Relaxed structures: P3121 BeF2(10-10) on C2/m MnPS3(001)

4 cells of BeF2(10-10) on 3 of MnPS3(001), with [0001] along [010]; the film is strained by +2.5% and −2.0% in the plane and −0.1% along its normal. The learned potential PET-MAD placed the film on the substrate, for up to three pairs of terminations. DFT then relaxed up to 6 Å on each side of the interface, with the rest of the substrate held and the rest of the film rigid, and the same atoms of each slab alone.

The interface (60 Be, 120 F, 18 Mn, 18 P and 54 S atoms), relaxed in r2SCAN+rVV10:
270
Lattice="0 10.4383 0 -9.0411 5.2192 0 0 0 51.84" pbc="T T F"
S -2.995 3.523 6.747
S -9.023 6.915 6.747
S -2.995 6.915 6.747
S -6.009 8.742 6.747
S -6.009 12.134 6.747
S -9.023 13.962 6.747
S -5.934 5.219 6.755
S -8.947 10.438 6.755
S -2.92 10.438 6.755
P -3.972 5.219 7.267
P -6.986 10.438 7.267
P -0.959 10.438 7.267
Mn -0.961 3.475 8.364
Mn -6.989 6.963 8.364
Mn -0.961 6.963 8.364
Mn -3.975 8.694 8.364
Mn -3.975 12.182 8.364
Mn -6.989 13.913 8.364
P -3.978 5.219 9.461
P -6.992 10.438 9.461
P -0.964 10.438 9.461
S -1.941 1.696 9.981
S -4.955 3.523 9.981
S -8.044 5.219 9.973
S -2.017 5.219 9.973
S -4.955 6.915 9.981
S -7.968 8.742 9.981
S -1.941 8.742 9.981
S -5.03 10.438 9.973
S -7.968 12.134 9.981
S -1.008 3.523 13.244
S -7.035 6.915 13.244
S -1.008 6.915 13.244
S -4.022 8.742 13.244
S -4.022 12.134 13.244
S -7.035 13.962 13.244
S -3.946 5.219 13.252
S -6.96 10.438 13.252
S -0.932 10.438 13.252
P -8.012 5.219 13.764
P -1.985 5.219 13.764
P -4.998 10.438 13.764
Mn -1.988 1.744 14.861
Mn -5.001 3.475 14.861
Mn -5.001 6.963 14.861
Mn -8.015 8.694 14.861
Mn -1.988 8.694 14.861
Mn -8.015 12.182 14.861
P -8.018 5.219 15.958
P -1.99 5.219 15.958
P -5.004 10.438 15.958
S -2.967 3.523 16.478
S -6.057 5.219 16.47
S -0.029 5.219 16.47
S -8.995 6.915 16.478
S -2.967 6.915 16.478
S -5.981 8.742 16.478
S -3.043 10.438 16.47
S -5.981 12.134 16.478
S -8.995 13.962 16.478
S -7.953 5.171 19.75
S -8.025 8.704 19.748
S -2.046 1.645 19.752
S -5.017 3.47 19.779
S -1.94 5.174 19.774
S -5.014 6.867 19.785
S -2.034 8.685 19.761
S -4.977 10.383 19.801
S -8.032 12.095 19.752
P -5.997 5.168 20.304
P -9.013 10.396 20.277
P -3.007 10.382 20.304
Mn -9.024 6.923 21.32
Mn -9.02 13.869 21.344
Mn -2.992 3.433 21.391
Mn -2.992 6.907 21.4
Mn -6.007 8.646 21.409
Mn -6.018 12.128 21.402
P -6.001 5.167 22.509
P -9.02 10.379 22.477
P -2.971 10.397 22.509
S -0.989 10.412 22.933
S -0.951 3.448 22.98
S -4.036 5.168 23.03
S -7 6.872 22.976
S -0.946 6.871 22.991
S -3.94 8.69 23.047
S -7.073 10.38 23.03
S -3.967 12.093 23.027
S -7.003 13.903 22.984
F -6.035 5.098 25.584
F -1.336 5.009 25.708
F -5.5 10.293 25.652
F -1.686 10.119 25.78
F -2.38 2.201 26.021
F -2.261 7.453 26.004
F -6.74 12.607 25.964
F -6.874 7.542 26.075
Be -5.97 6.255 26.443
Be -1.555 0.91 26.515
Be -1.388 6.209 26.506
Be -3.541 8.023 26.473
Be -5.832 11.385 26.523
Be -7.982 13.155 26.543
F -4.575 6.968 26.598
Be -8.197 7.904 26.592
F -0.116 1.571 26.657
Be -3.57 2.77 26.672
F -9.037 12.155 26.774
F -4.596 12.236 27.082
F -3.631 4.128 27.276
F -8.106 14.463 27.255
F -8.348 9.145 27.4
F -3.685 9.201 27.381
F -6.447 5.873 27.923
F -6.584 10.97 27.853
F -1.936 5.905 27.98
F -2.03 11.115 28.011
Be -7.266 4.677 28.417
Be -2.762 4.712 28.45
Be -7.383 9.818 28.45
Be -2.801 9.868 28.478
F -1.921 3.493 28.942
F -6.407 13.928 28.943
F -6.468 8.671 28.954
F -1.87 8.72 28.953
F -8.192 5.202 29.551
F -3.691 5.204 29.584
F -8.238 10.4 29.596
F -3.715 10.38 29.618
F -9.001 7.559 30.07
F -4.482 7.567 30.077
F -8.984 12.784 30.084
F -4.467 12.783 30.085
Be -1.389 2.898 30.272
Be -5.909 8.113 30.282
Be -1.37 8.118 30.277
Be -5.893 13.336 30.276
Be -8.165 6.355 30.599
Be -3.647 6.371 30.608
Be -8.163 11.577 30.606
Be -3.646 11.572 30.607
F -2.219 1.693 30.792
F -6.741 6.911 30.81
F -2.219 6.924 30.794
F -6.73 12.126 30.777
F -5.932 4.062 31.302
F -1.411 4.062 31.302
F -5.932 9.281 31.302
F -1.411 9.281 31.302
F -8.694 5.803 31.948
F -4.173 5.803 31.948
F -8.694 11.022 31.948
F -4.173 11.022 31.948
Be -5.053 4.624 32.443
Be -0.532 4.624 32.443
Be -5.053 9.843 32.443
Be -0.532 9.843 32.443
F -4.168 3.448 32.935
F -8.688 8.667 32.935
F -4.168 8.667 32.935
F -8.688 13.886 32.935
F -5.935 5.184 33.582
F -1.415 5.184 33.582
F -5.935 10.403 33.582
F -1.415 10.403 33.582
F -2.225 2.332 34.071
F -6.745 7.551 34.071
F -2.225 7.551 34.071
F -6.745 12.771 34.071
Be -3.646 2.889 34.275
Be -8.167 8.108 34.275
Be -3.646 8.108 34.275
Be -8.167 13.327 34.275
Be -1.387 1.139 34.599
Be -5.908 6.358 34.599
Be -1.387 6.358 34.599
Be -5.908 11.577 34.599
F -9.006 6.915 34.8
F -4.486 6.915 34.8
F -9.006 12.134 34.8
F -4.486 12.134 34.8
F -3.672 4.062 35.293
F -8.192 9.281 35.293
F -3.672 9.281 35.293
F -8.192 14.501 35.293
F -6.434 5.803 35.938
F -1.913 5.803 35.938
F -6.434 11.022 35.938
F -1.913 11.022 35.938
Be -7.313 4.624 36.433
Be -2.792 4.624 36.433
Be -7.313 9.843 36.433
Be -2.792 9.843 36.433
F -1.907 3.448 36.925
F -6.428 8.667 36.925
F -1.907 8.667 36.925
F -6.428 13.886 36.925
F -8.195 5.184 37.572
F -3.675 5.184 37.572
F -8.195 10.403 37.572
F -3.675 10.403 37.572
F -9.006 7.551 38.062
F -4.485 7.551 38.062
F -9.006 12.771 38.062
F -4.485 12.771 38.062
Be -1.386 2.889 38.265
Be -5.906 8.108 38.265
Be -1.386 8.108 38.265
Be -5.906 13.327 38.265
Be -8.168 6.358 38.589
Be -3.647 6.358 38.589
Be -8.168 11.577 38.589
Be -3.647 11.577 38.589
F -2.225 1.696 38.79
F -6.746 6.915 38.79
F -2.225 6.915 38.79
F -6.746 12.134 38.79
F -5.932 4.062 39.283
F -1.411 4.062 39.283
F -5.932 9.281 39.283
F -1.411 9.281 39.283
F -8.706 5.805 39.927
F -4.185 5.805 39.927
F -8.706 11.024 39.927
F -4.185 11.024 39.927
Be -5.072 4.637 40.429
Be -0.551 4.637 40.429
Be -5.072 9.856 40.429
Be -0.551 9.856 40.429
F -4.188 3.484 40.967
F -8.708 8.704 40.967
F -4.188 8.704 40.967
F -8.708 13.923 40.967
F -5.973 5.195 41.556
F -1.453 5.195 41.556
F -5.973 10.414 41.556
F -1.453 10.414 41.556
F -2.225 2.343 42.032
F -6.746 7.562 42.032
F -2.225 7.562 42.032
F -6.746 12.781 42.032
Be -3.655 2.863 42.273
Be -8.175 8.082 42.273
Be -3.655 8.082 42.273
Be -8.175 13.302 42.273
Be -1.403 1.155 42.576
Be -5.923 6.374 42.576
Be -1.403 6.374 42.576
Be -5.923 11.593 42.576
F -9.011 6.885 42.758
F -4.49 6.885 42.758
F -9.011 12.104 42.758
F -4.49 12.104 42.758
F -3.605 3.985 43.354
F -8.125 9.204 43.354
F -3.605 9.204 43.354
F -8.125 14.423 43.354
F -6.48 5.798 43.901
F -1.96 5.798 43.901
F -6.48 11.018 43.901
F -1.96 11.018 43.901
Be -6.953 4.401 44.233
Be -2.432 4.401 44.233
Be -6.953 9.62 44.233
Be -2.432 9.62 44.233
F -1.752 3.505 45.07
F -6.273 8.724 45.07
F -1.752 8.724 45.07
F -6.273 13.944 45.07

The strained slab of P3121 BeF2(10-10) alone (60 Be and 120 F atoms), relaxed in r2SCAN+rVV10:
180
Lattice="0 10.4383 0 -9.0411 5.2192 0 0 0 33.6" pbc="T T F"
F -1.528 4.956 7.103
F -1.527 10.176 7.104
F -5.813 4.97 7.16
F -5.815 10.189 7.16
F -2.436 2.186 7.412
F -6.871 7.377 7.397
F -2.437 7.405 7.413
F -6.871 12.597 7.397
Be -1.537 0.937 7.888
Be -1.537 6.156 7.886
Be -5.972 6.152 7.956
Be -8.108 7.876 8.015
Be -5.972 11.372 7.956
Be -8.109 13.095 8.015
F -0.144 1.668 8.12
Be -3.623 2.732 8.086
F -0.144 6.887 8.118
Be -3.624 7.951 8.087
F -4.666 6.953 8.381
F -4.666 12.173 8.378
F -3.68 4.017 8.827
F -8.219 9.137 8.803
F -3.68 9.236 8.828
F -8.219 14.356 8.803
F -6.644 5.848 9.372
F -2.026 5.881 9.389
F -6.644 11.068 9.372
F -2.026 11.101 9.39
Be -7.362 4.618 9.92
Be -2.787 4.673 9.93
Be -7.362 9.838 9.92
Be -2.787 9.892 9.93
F -1.882 3.509 10.428
F -6.42 8.714 10.431
F -1.882 8.727 10.428
F -6.42 13.934 10.431
F -8.248 5.147 11.079
F -3.685 5.186 11.083
F -8.249 10.366 11.079
F -3.685 10.405 11.083
F -8.997 7.541 11.549
F -8.997 12.76 11.549
F -4.476 7.557 11.565
F -4.476 12.777 11.565
Be -1.371 2.904 11.754
Be -5.899 8.118 11.757
Be -1.371 8.123 11.754
Be -5.899 13.337 11.758
Be -8.169 6.339 12.079
Be -3.64 6.361 12.093
Be -8.169 11.558 12.079
Be -3.64 11.58 12.093
F -6.74 6.903 12.246
F -6.741 12.123 12.247
F -2.215 1.706 12.268
F -2.215 6.924 12.268
F -5.917 4.058 12.793
F -1.396 4.058 12.793
F -5.917 9.277 12.793
F -1.396 9.277 12.793
F -8.679 5.799 13.438
F -4.158 5.799 13.438
F -8.679 11.018 13.438
F -4.158 11.018 13.438
Be -5.037 4.62 13.933
Be -0.517 4.62 13.933
Be -5.037 9.839 13.933
Be -0.517 9.839 13.933
F -4.152 3.444 14.426
F -8.673 8.663 14.426
F -4.152 8.663 14.426
F -8.673 13.882 14.426
F -5.92 5.179 15.073
F -1.399 5.179 15.073
F -5.92 10.399 15.073
F -1.399 10.399 15.073
F -2.209 2.328 15.562
F -6.73 7.547 15.562
F -2.209 7.547 15.562
F -6.73 12.766 15.562
Be -3.631 2.885 15.766
Be -8.151 8.104 15.766
Be -3.631 8.104 15.766
Be -8.151 13.323 15.766
Be -1.372 1.134 16.089
Be -5.892 6.354 16.089
Be -1.372 6.354 16.089
Be -5.892 11.573 16.089
F -8.991 6.911 16.291
F -4.471 6.911 16.291
F -8.991 12.13 16.291
F -4.471 12.13 16.291
F -3.656 4.058 16.784
F -8.177 9.277 16.784
F -3.656 9.277 16.784
F -8.177 14.496 16.784
F -6.418 5.799 17.429
F -1.898 5.799 17.429
F -6.418 11.018 17.429
F -1.898 11.018 17.429
Be -7.298 4.62 17.924
Be -2.777 4.62 17.924
Be -7.298 9.839 17.924
Be -2.777 9.839 17.924
F -1.892 3.444 18.416
F -6.413 8.663 18.416
F -1.892 8.663 18.416
F -6.413 13.882 18.416
F -8.18 5.179 19.063
F -3.66 5.179 19.063
F -8.18 10.399 19.063
F -3.66 10.399 19.063
F -8.99 7.547 19.552
F -4.47 7.547 19.552
F -8.99 12.766 19.552
F -4.47 12.766 19.552
Be -1.371 2.885 19.756
Be -5.891 8.104 19.756
Be -1.371 8.104 19.756
Be -5.891 13.323 19.756
Be -8.153 6.354 20.08
Be -3.632 6.354 20.08
Be -8.153 11.573 20.08
Be -3.632 11.573 20.08
F -2.21 1.691 20.281
F -6.731 6.911 20.281
F -2.21 6.911 20.281
F -6.731 12.13 20.281
F -5.917 4.058 20.774
F -1.396 4.058 20.774
F -5.917 9.277 20.774
F -1.396 9.277 20.774
F -8.69 5.801 21.418
F -4.17 5.801 21.418
F -8.69 11.02 21.418
F -4.17 11.02 21.418
Be -5.056 4.633 21.92
Be -0.536 4.633 21.92
Be -5.056 9.852 21.92
Be -0.536 9.852 21.92
F -4.172 3.48 22.458
F -8.693 8.699 22.458
F -4.172 8.699 22.458
F -8.693 13.918 22.458
F -5.958 5.19 23.047
F -1.438 5.19 23.047
F -5.958 10.409 23.047
F -1.438 10.409 23.047
F -2.21 2.338 23.523
F -6.731 7.558 23.523
F -2.21 7.558 23.523
F -6.731 12.777 23.523
Be -3.639 2.859 23.764
Be -8.16 8.078 23.764
Be -3.639 8.078 23.764
Be -8.16 13.297 23.764
Be -1.388 1.151 24.067
Be -5.908 6.37 24.067
Be -1.388 6.37 24.067
Be -5.908 11.589 24.067
F -8.995 6.881 24.249
F -4.475 6.881 24.249
F -8.995 12.1 24.249
F -4.475 12.1 24.249
F -3.59 3.98 24.845
F -8.11 9.199 24.845
F -3.59 9.199 24.845
F -8.11 14.418 24.845
F -6.465 5.794 25.392
F -1.944 5.794 25.392
F -6.465 11.013 25.392
F -1.944 11.013 25.392
Be -6.937 4.397 25.724
Be -2.417 4.397 25.724
Be -6.937 9.616 25.724
Be -2.417 9.616 25.724
F -1.737 3.501 26.56
F -6.258 8.72 26.56
F -1.737 8.72 26.56
F -6.258 13.939 26.56

The interface (60 Be, 120 F, 18 Mn, 18 P and 54 S atoms), relaxed in r2SCAN+rVV10:
270
Lattice="0 10.4383 0 -9.0411 5.2192 0 0 0 51.2" pbc="T T F"
S -2.995 3.523 6.618
S -5.934 5.219 6.626
S -9.023 6.915 6.618
S -2.995 6.915 6.618
S -6.009 8.742 6.618
S -8.947 10.438 6.626
S -2.92 10.438 6.626
S -6.009 12.134 6.618
S -9.023 13.962 6.618
P -3.972 5.219 7.138
P -6.986 10.438 7.138
P -0.959 10.438 7.138
Mn -0.961 3.475 8.235
Mn -6.989 6.963 8.235
Mn -0.961 6.963 8.235
Mn -3.975 8.694 8.235
Mn -3.975 12.182 8.235
Mn -6.989 13.913 8.235
P -3.978 5.219 9.332
P -6.992 10.438 9.332
P -0.964 10.438 9.332
S -8.044 5.219 9.844
S -2.017 5.219 9.844
S -5.03 10.438 9.844
S -1.941 1.696 9.852
S -4.955 3.523 9.852
S -4.955 6.915 9.852
S -7.968 8.742 9.852
S -1.941 8.742 9.852
S -7.968 12.134 9.852
S -1.008 3.523 13.115
S -3.946 5.219 13.123
S -7.035 6.915 13.115
S -1.008 6.915 13.115
S -4.022 8.742 13.115
S -6.96 10.438 13.123
S -0.932 10.438 13.123
S -4.022 12.134 13.115
S -7.035 13.962 13.115
P -8.012 5.219 13.635
P -1.985 5.219 13.635
P -4.998 10.438 13.635
Mn -1.988 1.744 14.732
Mn -5.001 3.475 14.732
Mn -5.001 6.963 14.732
Mn -8.015 8.694 14.732
Mn -1.988 8.694 14.732
Mn -8.015 12.182 14.732
P -8.018 5.219 15.829
P -1.99 5.219 15.829
P -5.004 10.438 15.829
S -2.967 3.523 16.349
S -6.057 5.219 16.341
S -0.029 5.219 16.341
S -8.995 6.915 16.349
S -2.967 6.915 16.349
S -5.981 8.742 16.349
S -3.043 10.438 16.341
S -5.981 12.134 16.349
S -8.995 13.962 16.349
S -2.029 1.698 19.607
S -5.066 3.517 19.609
S -8 5.217 19.631
S -1.954 5.221 19.614
S -5.061 6.918 19.603
S -8.062 8.742 19.623
S -2.035 8.74 19.599
S -4.98 10.442 19.621
S -8.052 12.137 19.625
P -6.034 5.22 20.143
P -9.038 10.441 20.149
P -3.014 10.438 20.125
Mn -3.024 3.473 21.205
Mn -9.038 6.962 21.238
Mn -3.018 6.968 21.208
Mn -6.032 8.695 21.232
Mn -0.005 8.693 21.231
Mn -6.026 12.181 21.247
P -6.009 5.233 22.346
P -3.033 10.445 22.324
P -0.008 5.23 22.354
S -4.03 5.224 22.794
S -0.992 6.935 22.837
S -3.997 8.738 22.846
S -1.073 10.433 22.844
S -3.992 12.153 22.843
S -0.998 3.525 22.857
S -7.001 6.927 22.853
S -7.087 10.441 22.873
S -6.995 13.975 22.884
F -5.5 5.41 25.345
F -5.005 10.572 25.448
F -0.334 5.335 25.511
F -0.21 0.195 25.761
Be -6.028 4.334 26.083
Be -1.202 4.371 26.065
Be -5.808 9.59 26.057
Be -1.149 9.659 26.153
F -0.857 2.921 26.305
F -5.407 8.15 26.28
F -0.856 8.181 26.29
F -5.411 13.408 26.276
F -2.449 4.804 26.827
F -7.005 9.968 26.91
F -2.437 10.048 26.852
F -7.084 4.623 27.122
F -3.392 7.097 27.432
F -3.385 12.345 27.436
F -7.887 7.081 27.523
F -7.901 12.305 27.451
Be -0.284 2.37 27.638
Be -4.836 7.584 27.604
Be -0.284 7.613 27.619
Be -4.827 12.836 27.598
Be -2.546 5.911 27.928
Be -2.555 11.155 27.945
Be -7.076 5.882 28.04
Be -7.065 11.117 27.954
F -5.628 6.399 28.193
F -1.138 6.475 28.217
F -5.64 11.661 28.183
F -1.145 1.254 28.269
F -4.883 3.591 28.605
F -0.324 3.623 28.591
F -4.885 8.787 28.608
F -0.311 8.848 28.593
F -3.101 5.282 29.225
F -3.13 10.508 29.222
F -7.607 10.534 29.277
F -7.6 5.352 29.389
Be -4.003 4.134 29.753
Be -4.008 9.348 29.754
Be -8.506 9.369 29.763
Be -8.498 14.591 29.779
F -3.128 2.957 30.258
F -7.643 8.182 30.258
F -3.122 8.175 30.253
F -7.641 13.392 30.255
F -4.877 4.696 30.901
F -0.356 4.696 30.901
F -4.877 9.915 30.901
F -0.356 9.915 30.901
F -1.167 1.844 31.391
F -5.687 7.063 31.391
F -1.167 7.063 31.391
F -5.687 12.283 31.391
Be -2.588 2.401 31.594
Be -7.108 7.62 31.594
Be -2.588 7.62 31.594
Be -7.108 12.839 31.594
Be -0.329 0.651 31.918
Be -4.849 5.87 31.918
Be -0.329 5.87 31.918
Be -4.849 11.089 31.918
F -7.948 6.427 32.119
F -3.428 6.427 32.119
F -7.948 11.646 32.119
F -3.428 11.646 32.119
F -2.614 3.574 32.612
F -7.134 8.793 32.612
F -2.614 8.793 32.612
F -7.134 14.013 32.612
F -5.375 5.315 33.257
F -0.855 5.315 33.257
F -5.375 10.534 33.257
F -0.855 10.534 33.257
Be -6.255 4.136 33.752
Be -1.734 4.136 33.752
Be -6.255 9.355 33.752
Be -1.734 9.355 33.752
F -0.849 2.96 34.245
F -5.37 8.179 34.245
F -0.849 8.179 34.245
F -5.37 13.398 34.245
F -7.137 4.696 34.892
F -2.617 4.696 34.892
F -7.137 9.915 34.892
F -2.617 9.915 34.892
F -7.947 7.063 35.381
F -3.427 7.063 35.381
F -7.947 12.283 35.381
F -3.427 12.283 35.381
Be -0.328 2.401 35.585
Be -4.848 7.62 35.585
Be -0.328 7.62 35.585
Be -4.848 12.839 35.585
Be -7.11 5.87 35.908
Be -2.589 5.87 35.908
Be -7.11 11.089 35.908
Be -2.589 11.089 35.908
F -1.167 1.208 36.11
F -5.688 6.427 36.11
F -1.167 6.427 36.11
F -5.688 11.646 36.11
F -4.874 3.574 36.603
F -0.353 3.574 36.603
F -4.874 8.793 36.603
F -0.353 8.793 36.603
F -7.636 5.315 37.248
F -3.115 5.315 37.248
F -7.636 10.534 37.248
F -3.115 10.534 37.248
Be -3.994 4.136 37.743
Be -8.515 9.355 37.743
Be -3.994 9.355 37.743
Be -8.515 14.575 37.743
F -3.109 2.96 38.235
F -7.63 8.179 38.235
F -3.109 8.179 38.235
F -7.63 13.398 38.235
F -4.877 4.696 38.882
F -0.356 4.696 38.882
F -4.877 9.915 38.882
F -0.356 9.915 38.882
F -1.167 1.844 39.371
F -5.687 7.063 39.371
F -1.167 7.063 39.371
F -5.687 12.283 39.371
Be -2.589 2.407 39.58
Be -7.11 7.627 39.58
Be -2.589 7.627 39.58
Be -7.11 12.846 39.58
Be -0.327 0.647 39.901
Be -4.848 5.867 39.901
Be -0.327 5.867 39.901
Be -4.848 11.086 39.901
F -7.947 6.431 40.111
F -3.427 6.431 40.111
F -7.947 11.65 40.111
F -3.427 11.65 40.111
F -2.638 3.577 40.601
F -7.158 8.796 40.601
F -2.638 8.796 40.601
F -7.158 14.015 40.601
F -5.366 5.284 41.234
F -0.845 5.284 41.234
F -5.366 10.503 41.234
F -0.845 10.503 41.234
Be -6.259 4.116 41.742
Be -1.738 4.116 41.742
Be -6.259 9.335 41.742
Be -1.738 9.335 41.742
F -0.953 2.922 42.273
F -5.474 8.141 42.273
F -0.953 8.141 42.273
F -5.474 13.361 42.273
F -7.143 4.782 42.851
F -2.622 4.782 42.851
F -7.143 10.001 42.851
F -2.622 10.001 42.851
F -8.064 7.095 43.425
F -3.543 7.095 43.425
F -8.064 12.315 43.425
F -3.543 12.315 43.425
Be -7.024 6.066 43.59
Be -2.503 6.066 43.59
Be -7.024 11.286 43.59
Be -2.503 11.286 43.59
Be -0.399 2.609 43.738
Be -4.919 7.828 43.738
Be -0.399 7.828 43.738
Be -4.919 13.047 43.738
F -1.271 1.344 44.225
F -5.792 6.564 44.225
F -1.271 6.564 44.225
F -5.792 11.783 44.225
F -4.885 3.781 44.566
F -0.365 3.781 44.566
F -4.885 9 44.566
F -0.365 9 44.566

The strained slab of P3121 BeF2(10-10) alone (60 Be and 120 F atoms), relaxed in r2SCAN+rVV10:
180
Lattice="0 10.4383 0 -9.0411 5.2192 0 0 0 33.6" pbc="T T F"
F -5.226 5.262 7.459
F -5.196 10.483 7.478
F -0.459 5.367 7.78
F -0.473 10.587 7.77
Be -5.917 4.325 8.236
Be -5.905 9.547 8.242
Be -1.289 4.391 8.351
Be -1.295 9.609 8.35
F -5.439 8.139 8.544
F -5.44 13.36 8.543
F -0.916 2.942 8.56
F -0.916 8.162 8.561
F -2.545 4.771 9.121
F -2.548 9.987 9.127
F -7.066 4.713 9.156
F -7.06 9.935 9.152
F -7.939 7.073 9.71
F -3.422 7.098 9.704
F -7.938 12.294 9.709
F -3.422 12.318 9.705
Be -0.332 2.36 9.872
Be -4.865 7.59 9.868
Be -0.331 7.58 9.873
Be -4.866 12.81 9.868
Be -7.108 5.87 10.191
Be -2.596 5.899 10.196
Be -7.107 11.091 10.19
Be -2.597 11.119 10.198
F -5.674 6.396 10.422
F -5.674 11.617 10.423
F -1.167 1.202 10.459
F -1.168 6.422 10.459
F -4.913 3.559 10.886
F -0.369 3.571 10.876
F -4.913 8.778 10.886
F -0.369 8.792 10.875
F -7.646 5.288 11.516
F -3.141 5.282 11.498
F -7.646 10.506 11.514
F -3.141 10.502 11.501
Be -4.021 4.118 12.021
Be -8.531 9.343 12.024
Be -4.021 9.338 12.021
Be -8.531 14.562 12.024
F -3.135 2.948 12.528
F -7.654 8.168 12.529
F -3.135 8.167 12.528
F -7.654 13.387 12.53
F -4.875 4.695 13.172
F -0.354 4.695 13.172
F -4.875 9.914 13.172
F -0.354 9.914 13.172
F -1.165 1.843 13.661
F -5.685 7.063 13.661
F -1.165 7.063 13.661
F -5.685 12.282 13.661
Be -2.586 2.4 13.865
Be -7.106 7.619 13.865
Be -2.586 7.619 13.865
Be -7.106 12.839 13.865
Be -0.327 0.65 14.188
Be -4.847 5.869 14.188
Be -0.327 5.869 14.188
Be -4.847 11.088 14.188
F -7.946 6.426 14.39
F -3.425 6.426 14.39
F -7.946 11.645 14.39
F -3.425 11.645 14.39
F -2.611 3.574 14.883
F -7.132 8.793 14.883
F -2.611 8.793 14.883
F -7.132 14.012 14.883
F -5.373 5.314 15.528
F -0.853 5.314 15.528
F -5.373 10.534 15.528
F -0.853 10.534 15.528
Be -6.253 4.135 16.023
Be -1.732 4.135 16.023
Be -6.253 9.355 16.023
Be -1.732 9.355 16.023
F -0.847 2.959 16.515
F -5.368 8.178 16.515
F -0.847 8.178 16.515
F -5.368 13.398 16.515
F -7.135 4.695 17.162
F -2.615 4.695 17.162
F -7.135 9.914 17.162
F -2.615 9.914 17.162
F -7.945 7.063 17.651
F -3.425 7.063 17.651
F -7.945 12.282 17.651
F -3.425 12.282 17.651
Be -0.326 2.4 17.855
Be -4.846 7.619 17.855
Be -0.326 7.619 17.855
Be -4.846 12.839 17.855
Be -7.108 5.869 18.179
Be -2.587 5.869 18.179
Be -7.108 11.088 18.179
Be -2.587 11.088 18.179
F -1.165 1.207 18.38
F -5.686 6.426 18.38
F -1.165 6.426 18.38
F -5.686 11.645 18.38
F -4.872 3.574 18.873
F -0.351 3.573 18.873
F -4.872 8.793 18.873
F -0.351 8.793 18.873
F -7.634 5.314 19.518
F -3.113 5.314 19.518
F -7.634 10.534 19.518
F -3.113 10.534 19.518
Be -3.992 4.135 20.013
Be -8.513 9.355 20.013
Be -3.992 9.355 20.013
Be -8.513 14.574 20.013
F -3.107 2.959 20.506
F -7.628 8.179 20.506
F -3.107 8.178 20.506
F -7.628 13.398 20.506
F -4.875 4.695 21.153
F -0.354 4.695 21.153
F -4.875 9.914 21.153
F -0.354 9.914 21.153
F -1.165 1.843 21.642
F -5.685 7.063 21.642
F -1.165 7.063 21.642
F -5.685 12.282 21.642
Be -2.587 2.407 21.851
Be -7.108 7.626 21.851
Be -2.587 7.626 21.851
Be -7.108 12.845 21.851
Be -0.325 0.647 22.171
Be -4.846 5.866 22.171
Be -0.325 5.866 22.171
Be -4.846 11.085 22.171
F -7.945 6.431 22.381
F -3.425 6.43 22.381
F -7.945 11.65 22.381
F -3.425 11.65 22.381
F -2.636 3.576 22.871
F -7.156 8.796 22.871
F -2.636 8.796 22.871
F -7.156 14.015 22.871
F -5.364 5.283 23.504
F -0.843 5.283 23.504
F -5.364 10.502 23.504
F -0.843 10.502 23.504
Be -6.257 4.115 24.013
Be -1.736 4.115 24.013
Be -6.257 9.334 24.013
Be -1.736 9.334 24.013
F -0.951 2.921 24.543
F -5.472 8.141 24.543
F -0.951 8.141 24.543
F -5.472 13.36 24.543
F -7.141 4.781 25.122
F -2.62 4.781 25.122
F -7.141 10.001 25.122
F -2.62 10.001 25.122
F -8.062 7.095 25.695
F -3.541 7.095 25.695
F -8.062 12.314 25.695
F -3.541 12.314 25.695
Be -7.022 6.066 25.861
Be -2.501 6.066 25.861
Be -7.022 11.285 25.861
Be -2.501 11.285 25.861
Be -0.397 2.608 26.009
Be -4.917 7.827 26.009
Be -0.397 7.827 26.009
Be -4.917 13.046 26.009
F -1.269 1.344 26.495
F -5.79 6.563 26.495
F -1.269 6.563 26.495
F -5.79 11.782 26.495
F -4.883 3.78 26.836
F -0.363 3.78 26.836
F -4.883 8.999 26.836
F -0.363 8.999 26.836
